Relaxed structures: R-3m Ba3V2O8(0001) on P-3m1 HfS2(0001)

3 cells of Ba3V2O8(0001) on 7 of HfS2(0001), with [10-10] along [5-4-10]; the film is strained by −3.6% and −3.6% in the plane and +3.0% along its normal. The learned potential PET-MAD placed the film on the substrate, for up to three pairs of terminations. DFT then relaxed up to 6 Å on each side of the interface, with the rest of the substrate held and the rest of the film rigid, and the same atoms of each slab alone.

The interface (27 Ba, 28 Hf, 72 O, 56 S and 18 V atoms), relaxed in r2SCAN+rVV10:
201
Lattice="-1.8149 9.4306 0 -7.2596 -6.287 0 0 0 57.6" pbc="T T F"
S -7.261 -2.104 7.037
S -3.632 -2.104 7.037
S -5.446 1.04 7.037
S -1.817 1.04 7.037
S -7.261 4.183 7.037
S -3.631 4.183 7.037
S -1.817 7.327 7.037
Hf -5.45 -3.157 8.473
Hf -7.265 -0.014 8.473
Hf -3.635 -0.014 8.473
Hf -5.45 3.13 8.473
Hf -1.82 3.13 8.473
Hf -3.635 6.273 8.473
Hf -1.82 9.417 8.473
S -7.263 -4.199 9.908
S -5.448 -1.055 9.908
S -1.818 -1.055 9.908
S -7.263 2.088 9.908
S -3.633 2.088 9.908
S -5.448 5.232 9.908
S -1.818 5.232 9.908
S -7.26 -2.096 12.919
S -3.63 -2.096 12.919
S -5.445 1.048 12.919
S -1.815 1.048 12.919
S -7.26 4.191 12.919
S -3.63 4.191 12.919
S -1.815 7.335 12.919
Hf -5.445 -3.143 14.355
Hf -7.26 0 14.355
Hf -3.63 0 14.355
Hf 0 0 14.355
Hf -5.445 3.143 14.355
Hf -1.815 3.144 14.355
Hf -3.63 6.287 14.355
S -7.26 -4.191 15.79
S -5.445 -1.048 15.79
S -1.815 -1.048 15.79
S -7.26 2.096 15.79
S -3.63 2.096 15.79
S -5.445 5.239 15.79
S -1.815 5.239 15.79
S -7.26 -2.096 18.804
S -3.63 -2.096 18.804
S -5.445 1.048 18.804
S -1.815 1.048 18.804
S -7.26 4.191 18.804
S -3.63 4.191 18.804
S -1.815 7.335 18.804
Hf -5.445 -3.143 20.24
Hf -7.26 0 20.24
Hf -3.63 0 20.24
Hf 0 0 20.24
Hf -5.445 3.143 20.24
Hf -1.815 3.144 20.24
Hf -3.63 6.287 20.24
S -7.26 -4.191 21.675
S -5.445 -1.048 21.675
S -1.815 -1.048 21.675
S -7.26 2.096 21.675
S -3.63 2.096 21.675
S -5.445 5.239 21.675
S -1.815 5.239 21.675
S -7.255 -2.085 24.672
S -3.616 -2.071 24.69
S -5.429 1.045 24.685
S -1.831 1.061 24.679
S -7.25 4.21 24.665
S -3.618 4.211 24.669
S -1.808 7.334 24.668
Hf -5.429 -3.122 26.103
Hf -7.255 -0.005 26.116
Hf -0.008 0.011 26.073
Hf -5.427 3.148 26.086
Hf -1.815 3.162 26.114
Hf -3.613 6.3 26.123
Hf -3.625 0.011 26.157
S -7.24 -4.19 27.526
S -7.265 2.122 27.511
S -5.44 5.232 27.541
S -5.447 -1.046 27.581
S -1.79 -1.037 27.571
S -3.627 2.12 27.574
S -1.805 5.246 27.573
Ba -6.632 1.296 30.644
Ba -1.239 2.373 30.628
Ba -4.834 6.584 30.616
O -5.76 -3.376 31.097
O -7.536 -1.304 31.114
O -4.85 -0.804 31.127
O -2.088 -0.245 31.109
O -3.948 1.871 31.135
O -8.479 3.397 31.108
O -5.726 3.943 31.109
O -3.044 4.448 31.101
O -2.127 7.109 31.101
V -6.052 -1.837 31.742
V -4.241 3.431 31.743
V -2.413 8.658 31.733
O -6.652 1.317 33.177
O -1.217 2.365 33.174
O -4.838 6.568 33.171
Ba -3.62 0.268 33.29
Ba -7.262 4.469 33.282
Ba -1.82 5.516 33.283
O -6.056 -1.854 33.461
O -4.24 3.451 33.463
O -2.413 8.653 33.454
V -6.655 1.321 34.891
V -1.21 2.369 34.889
V -4.84 6.56 34.888
O -7.018 -4.538 35.512
O -3.213 -1.303 35.512
O -7.918 0.375 35.512
O -5.203 0.702 35.512
O -2.473 1.423 35.512
O -6.843 2.888 35.512
O -1.399 3.936 35.512
O -6.103 5.614 35.512
O -3.388 5.941 35.512
Ba -6.05 -1.822 36.107
Ba -4.235 3.417 36.107
Ba -2.42 8.656 36.107
Ba -3.631 0.274 37.804
Ba -7.261 4.465 37.804
Ba -1.816 5.513 37.804
O -7.21 -2.968 38.401
O -4.478 -2.254 38.397
O -6.459 -0.245 38.399
O -1.014 0.802 38.399
O -8.107 1.937 38.397
O -5.395 2.271 38.401
O -2.663 2.985 38.397
O -4.644 4.994 38.399
O -3.58 7.511 38.401
V -6.655 1.321 39.033
V -1.21 2.369 39.033
V -4.84 6.56 39.033
O -3.632 0.274 40.474
O -7.261 4.465 40.474
O -1.817 5.513 40.474
Ba -6.049 -1.822 40.611
Ba -4.234 3.417 40.611
Ba -2.419 8.657 40.611
O -6.658 1.322 40.747
O -1.213 2.37 40.747
O -4.843 6.561 40.747
V -3.63 0.274 42.188
V -7.26 4.465 42.188
V -1.815 5.513 42.188
O -5.633 -3.399 42.822
O -7.623 -1.394 42.822
O -4.893 -0.673 42.822
O -2.178 -0.346 42.822
O -3.818 1.841 42.822
O -8.523 3.518 42.822
O -5.808 3.845 42.822
O -3.078 4.566 42.822
O -2.003 7.08 42.822
Ba -6.655 1.321 43.417
Ba -1.21 2.369 43.417
Ba -4.84 6.56 43.417
Ba -6.051 -1.822 45.114
Ba -4.236 3.417 45.114
Ba -2.421 8.657 45.114
O -6.897 -4.35 45.706
O -3.434 -1.293 45.709
O -7.815 0.176 45.71
O -5.082 0.889 45.706
O -2.37 1.224 45.71
O -7.064 2.898 45.709
O -1.619 3.946 45.709
O -6 5.415 45.71
O -3.268 6.128 45.706
V -3.63 0.273 46.332
V -7.26 4.464 46.332
V -1.815 5.512 46.332
O -6.043 -1.83 47.738
O -4.228 3.409 47.738
O -2.413 8.648 47.738
Ba -6.653 1.325 47.94
Ba -1.208 2.373 47.94
Ba -4.838 6.565 47.94
O -3.63 0.271 48.05
O -7.26 4.463 48.05
O -1.815 5.511 48.05
V -6.048 -1.823 49.456
V -4.233 3.416 49.456
V -2.418 8.655 49.456
O -7.239 -2.852 50.086
O -4.56 -2.336 50.088
O -6.348 -0.276 50.079
O -0.903 0.772 50.079
O -8.19 1.856 50.088
O -5.424 2.387 50.086
O -2.745 2.904 50.088
O -4.533 4.963 50.079
O -3.609 7.626 50.086
Ba -3.627 0.271 50.585
Ba -7.257 4.463 50.585
Ba -1.812 5.511 50.585

The strained slab of R-3m Ba3V2O8(0001) alone (27 Ba, 72 O and 18 V atoms), relaxed in r2SCAN+rVV10:
117
Lattice="-1.8149 9.4306 0 -7.2596 -6.287 0 0 0 33.6" pbc="T T F"
Ba -6.653 1.32 6.835
Ba -1.208 2.368 6.835
Ba -4.838 6.559 6.835
O -5.754 -3.369 7.306
O -7.539 -1.307 7.314
O -4.86 -0.791 7.307
O -2.094 -0.259 7.314
O -3.939 1.87 7.306
O -8.49 3.4 7.307
O -5.724 3.933 7.314
O -3.045 4.448 7.307
O -2.124 7.109 7.306
V -6.049 -1.823 7.942
V -4.234 3.416 7.942
V -2.419 8.655 7.942
O -6.652 1.319 9.36
O -1.207 2.367 9.36
O -4.837 6.559 9.36
Ba -3.633 0.275 9.479
Ba -7.263 4.466 9.479
Ba -1.818 5.514 9.479
O -6.043 -1.826 9.659
O -4.228 3.413 9.659
O -2.413 8.652 9.659
V -6.655 1.321 11.079
V -1.21 2.369 11.079
V -4.84 6.56 11.079
O -7.018 -4.538 11.701
O -3.213 -1.303 11.701
O -7.918 0.375 11.701
O -5.203 0.702 11.701
O -2.473 1.423 11.701
O -6.843 2.888 11.701
O -1.398 3.936 11.701
O -6.103 5.614 11.701
O -3.388 5.941 11.701
Ba -6.05 -1.822 12.296
Ba -4.235 3.417 12.296
Ba -2.42 8.656 12.296
Ba -3.631 0.274 13.993
Ba -7.261 4.465 13.993
Ba -1.816 5.513 13.993
O -7.209 -2.968 14.59
O -4.477 -2.254 14.586
O -6.459 -0.245 14.588
O -1.014 0.802 14.588
O -8.107 1.937 14.586
O -5.394 2.271 14.59
O -2.663 2.985 14.586
O -4.644 4.994 14.588
O -3.58 7.511 14.59
V -6.655 1.321 15.222
V -1.21 2.369 15.222
V -4.84 6.56 15.222
O -3.632 0.274 16.663
O -7.261 4.465 16.663
O -1.817 5.513 16.663
Ba -6.049 -1.822 16.8
Ba -4.234 3.417 16.8
Ba -2.419 8.657 16.8
O -6.658 1.322 16.936
O -1.213 2.37 16.936
O -4.843 6.561 16.936
V -3.63 0.274 18.377
V -7.26 4.465 18.377
V -1.815 5.513 18.377
O -5.633 -3.399 19.011
O -7.623 -1.394 19.011
O -4.893 -0.673 19.011
O -2.178 -0.346 19.011
O -3.818 1.841 19.011
O -8.523 3.518 19.011
O -5.808 3.845 19.011
O -3.078 4.566 19.011
O -2.003 7.08 19.011
Ba -6.655 1.321 19.606
Ba -1.21 2.369 19.606
Ba -4.84 6.56 19.606
Ba -6.051 -1.822 21.303
Ba -4.236 3.417 21.303
Ba -2.421 8.657 21.303
O -6.897 -4.35 21.896
O -3.434 -1.293 21.898
O -7.814 0.176 21.899
O -5.082 0.889 21.896
O -2.37 1.224 21.899
O -7.064 2.898 21.898
O -1.619 3.946 21.898
O -6 5.415 21.899
O -3.267 6.128 21.896
V -3.63 0.273 22.521
V -7.26 4.464 22.521
V -1.815 5.512 22.521
O -6.043 -1.83 23.927
O -4.228 3.409 23.927
O -2.413 8.648 23.927
Ba -6.653 1.325 24.129
Ba -1.208 2.373 24.129
Ba -4.838 6.565 24.129
O -3.63 0.271 24.239
O -7.26 4.463 24.239
O -1.815 5.511 24.239
V -6.047 -1.823 25.645
V -4.233 3.416 25.645
V -2.418 8.655 25.645
O -7.239 -2.852 26.275
O -4.56 -2.336 26.277
O -6.348 -0.276 26.268
O -0.903 0.772 26.268
O -8.19 1.856 26.277
O -5.424 2.387 26.275
O -2.745 2.903 26.277
O -4.533 4.963 26.268
O -3.609 7.626 26.275
Ba -3.627 0.271 26.774
Ba -7.257 4.463 26.774
Ba -1.812 5.511 26.774
